Relaxed point defects in Ga2AsSb (P-4m2)

Each is one defect in a periodic cell, named by the atoms that it adds and removes. Nearby atoms may have rearranged, and its site needn't be the most stable one. Unless it was free, the lattice is the bulk crystal's, which may come from another functional.

Ga in place of one As atom (As23Ga49Sb24, charge -2), relaxed in r2SCAN+rVV10:
96
Lattice="-4.157 -12.471 5.8795 -4.157 12.471 5.8795 -8.314 -4.157 -11.7591" pbc="T T T"
Sb -10.365 -6.267 -8.812
Sb -10.359 -2.061 -8.824
Ga -10.398 -4.157 -7.276
Ga -6.251 -4.166 -7.283
Ga -10.414 -8.314 -7.235
Ga -10.408 -0.002 -7.247
As -12.472 -12.458 -5.855
As -8.316 -8.324 -5.876
As -12.464 -4.159 -5.883
As -8.32 -4.162 -5.888
As -8.317 -0.002 -5.879
As -12.47 4.138 -5.857
Ga -12.467 -14.601 -4.583
Ga -12.48 6.288 -4.576
Ga -12.475 -10.387 -4.517
Ga -8.319 -10.4 -4.503
Ga -12.493 -6.24 -4.524
Ga -8.318 -6.234 -4.509
Ga -12.478 -2.067 -4.534
Ga -8.313 -2.083 -4.506
Ga -4.145 -2.101 -4.525
Ga -12.483 2.069 -4.524
Ga -8.316 2.083 -4.504
Sb -14.522 -2.106 -2.952
Sb -10.424 -14.529 -2.935
Sb -14.546 -10.388 -2.937
Sb -10.398 -10.399 -2.932
Sb -14.534 -6.2 -2.934
Sb -10.406 -6.225 -2.948
Sb -6.233 -6.235 -2.941
Sb -10.399 -2.081 -2.944
Sb -6.226 -2.075 -2.943
Sb -14.546 2.074 -2.932
Sb -10.403 2.081 -2.938
Sb -6.232 2.072 -2.939
Sb -10.428 6.201 -2.94
Ga -14.572 -8.29 -1.374
Ga -10.417 -8.3 -1.376
Ga -6.238 -8.307 -1.358
Ga -6.212 -4.15 -1.362
Ga -14.578 -0.018 -1.377
Ga -10.425 0.001 -1.365
Ga -6.223 4.15 -1.356
Ga -10.373 -12.479 -1.348
Ga -10.372 -4.152 -1.348
Ga -14.606 -4.138 -1.295
Ga -6.265 0 -1.345
Ga -2.029 0 -1.295
Ga -10.374 4.164 -1.348
As -8.305 -12.461 0.024
As -12.488 -8.308 0.006
As -8.336 -8.295 -0.017
As -12.448 -4.158 -0.021
As -8.288 -4.155 0.003
As -4.137 -4.151 -0.001
As -12.497 -0.014 0.007
As -8.352 -0.012 0.005
As -4.186 -0.009 -0.023
Ga -0.002 -0.007 0.004
As -8.299 4.133 0.019
As -4.146 4.141 0.008
As -8.339 8.295 -0.021
Ga -8.3 -10.36 1.367
Ga -12.496 -6.214 1.379
Ga -8.312 -6.229 1.376
Ga -4.152 -6.226 1.373
Ga -12.491 -2.098 1.383
Ga -8.315 -2.08 1.387
Ga -4.138 -2.063 1.381
Ga -8.313 2.064 1.388
Ga -4.136 2.053 1.378
Ga -8.308 6.232 1.367
Ga -4.153 6.227 1.373
Sb -6.257 -10.42 2.942
Sb -10.401 -6.246 2.938
Sb -6.234 -6.25 2.943
Sb -10.401 -2.087 2.949
Sb -6.23 -2.086 2.947
Sb -6.229 2.069 2.943
Sb -6.237 6.24 2.942
Sb -6.263 10.419 2.937
Sb -10.398 2.072 2.954
Ga -6.217 -8.335 4.516
Ga -10.396 -4.166 4.522
Ga -6.239 -4.165 4.521
Ga -10.387 -0.006 4.531
Ga -6.234 -0.003 4.526
Ga -6.242 4.158 4.514
Ga -6.208 8.337 4.506
As -8.319 -4.159 5.891
As -4.165 -4.164 5.89
As -8.312 -0.006 5.893
As -8.319 4.152 5.89
As -4.161 4.157 5.872
Ga -8.317 -2.08 7.282
Ga -8.315 2.078 7.279

Ga in place of one Sb atom (As24Ga49Sb23, charge -2), relaxed in r2SCAN+rVV10:
96
Lattice="-4.157 -12.471 5.8795 -4.157 12.471 5.8795 -8.314 -4.157 -11.7591" pbc="T T T"
As -8.323 -4.136 -11.731
Sb -10.364 -2.082 -8.853
Sb -10.384 -6.221 -8.822
Sb -10.387 2.064 -8.821
Ga -6.253 -3.967 -7.371
Ga -10.392 -8.3 -7.248
Ga -10.389 -4.128 -7.24
Ga -10.386 -0.026 -7.245
As -12.475 -12.49 -5.85
As -8.315 -8.313 -5.877
As -8.303 -4.165 -5.902
As -12.471 -0.007 -5.875
As -8.293 -0.003 -5.912
Ga -4.154 -2.081 -4.553
Ga -12.45 -10.396 -4.511
Ga -8.339 -10.396 -4.517
Ga -12.471 -6.232 -4.503
Ga -8.329 -6.218 -4.525
Ga -12.478 -2.077 -4.491
Ga -8.327 -2.077 -4.544
Ga -12.47 2.079 -4.508
Ga -8.321 2.059 -4.533
Ga -12.448 6.246 -4.512
Ga -12.287 -14.547 -4.387
Sb -6.237 -6.237 -2.954
Sb -6.236 -2.077 -2.966
Sb -6.232 2.076 -2.958
Ga -10.394 -14.552 -2.943
Sb -10.392 -10.426 -2.918
Sb -14.551 -6.23 -2.932
Sb -10.392 -6.237 -2.935
Sb -14.554 -2.075 -2.915
Sb -10.385 -2.075 -2.938
Sb -10.386 2.079 -2.944
Sb -10.393 6.273 -2.916
Ga -10.396 -12.655 -1.5
Ga -14.552 -8.32 -1.37
Ga -10.402 -8.327 -1.38
Ga -6.244 -8.314 -1.374
Ga -10.425 -4.153 -1.36
Ga -6.246 -4.147 -1.381
Ga -10.417 0.01 -1.361
Ga -6.24 -0.001 -1.377
Ga -2.058 -0.007 -1.356
Ga -10.404 4.175 -1.387
Ga -6.237 4.159 -1.375
Ga -14.554 -4.158 -1.329
Ga -14.553 0.017 -1.332
As -8.338 -12.47 -0.031
As -12.474 -8.316 0.003
As -8.321 -8.317 0
As -8.323 -4.151 -0.008
As -4.164 -4.155 -0.008
As -12.474 -4.133 0.031
As -12.469 -0.018 0.021
As -8.319 -0.005 -0.006
As -4.158 0.002 -0.007
As -8.321 4.155 -0.006
As -4.158 4.155 -0.002
As -8.345 8.305 -0.035
Ga -8.295 -10.412 1.356
Ga -12.495 -6.225 1.365
Ga -8.32 -6.229 1.365
Ga -4.156 -6.229 1.372
Ga -8.324 -2.075 1.385
Ga -4.148 -2.072 1.372
Ga -8.323 2.08 1.369
Ga -4.148 2.08 1.384
Ga -4.152 6.239 1.375
Ga -8.307 6.255 1.351
Ga -12.661 -2.065 1.491
Sb -10.4 -6.229 2.936
Sb -6.241 -6.235 2.937
Sb -2.08 -6.237 2.942
Sb -10.427 -2.079 2.907
Sb -6.23 -2.075 2.94
Sb -10.404 2.069 2.937
Sb -6.243 2.077 2.939
Sb -6.239 6.231 2.942
Sb -6.251 10.394 2.928
Sb -6.233 -10.39 2.953
Ga -6.214 -8.303 4.53
Ga -6.235 -4.151 4.518
Ga -10.41 -4.131 4.51
Ga -10.404 -0.02 4.512
Ga -6.238 0.004 4.524
Ga -6.235 4.157 4.522
Ga -6.234 8.321 4.509
As -8.321 -4.159 5.875
As -4.158 -4.155 5.882
As -8.32 -0.002 5.882
As -4.161 0.002 5.885
As -8.322 4.154 5.882
As -4.16 8.312 5.881
Ga -8.313 -2.079 7.256
Ga -8.309 2.077 7.265
